Y4CS3 (I4/mmm)

Y4CS3 was modelled from Sc4CS3 (I4/mmm; itself a constructed crystal) by replacing Sc by Y.

How was it computed?
The DFT code relaxed the cell in r2SCAN, with the DFT code's soft PAW datasets, plane waves to 500 eV, Gaussian smearing of 0.1 eV. A copy was also relaxed with the hybrid HSE06 and PBEsol.

Computing times, on virtual CPUs of a shared AMD EPYC server
Method | k-points | One run
r2SCAN | 10×10×10 | 70 s on 1 CPU
PBEsol | 10×10×10 | 42 s on 1 CPU
r2SCAN+SOC | 10×10×10 | 92 s on 2 CPUs
HSE06 | 8×8×8 | 36 s on 8 CPUs
One run is the wall time to compute the 8-atom cell from scratch, at fixed geometry with those k-points, plus any analysis of its bands, orbitals and charges, which differs between methods.

The formation energy's elemental references include diamond-cubic C and the S8 molecule. The resistivity is only the part that phonons cause in a perfect, ordered crystal, by the Boltzmann equation with harmonic phonons and no thermal expansion. In tests, half of 74 compounds measured 1.1 to 2 times r2SCAN's value, or 1.2 to 2.1 times PBEsol's, in part from their defects. A quarter measured more, carbides often several times as much, and a few about a third less than was computed. The mean over directions is the inverse of the mean conductivity, and is near a polycrystal's value. HSE06 tends to make a metal's bands too wide and its moments too large, so a GGA is often nearer to measurement.

Where are the atoms?
The crystal is tetragonal (I4/mmm). Its primitive cell in extended XYZ format, in Å:
8
Lattice="-2.7206 2.7206 5.4534 2.7206 -2.7206 5.4534 2.7206 2.7206 -5.4534" pbc="T T T"
C 0 0 0
S 0 0 5.453
S 0 2.721 2.727
S 2.721 0 2.727
Y 0 2.721 0
Y 2.721 0 0
Y 0 0 2.434
Y 0 0 8.473

What is known of its stability?
At 0 K, r2SCAN finds no imaginary vibration in a supercell of 64 atoms.

What does the calculation predict?
Method | Formation energy (eV/atom) | Volume per atom (Å³) | Resistivity from phonons at 300 K (mean over directions), in μΩ cm | Bulk modulus (GPa)
r2SCAN | −1.931 | 20.18 | 26.6 | n/a
HSE06 | −1.838 | 19.95 | n/a | n/a
PBEsol | −1.754 | 19.45 | 23.6 | 105

It has no band gap in r2SCAN, and the states at the Fermi level are mainly Y d. It has none in HSE06 either.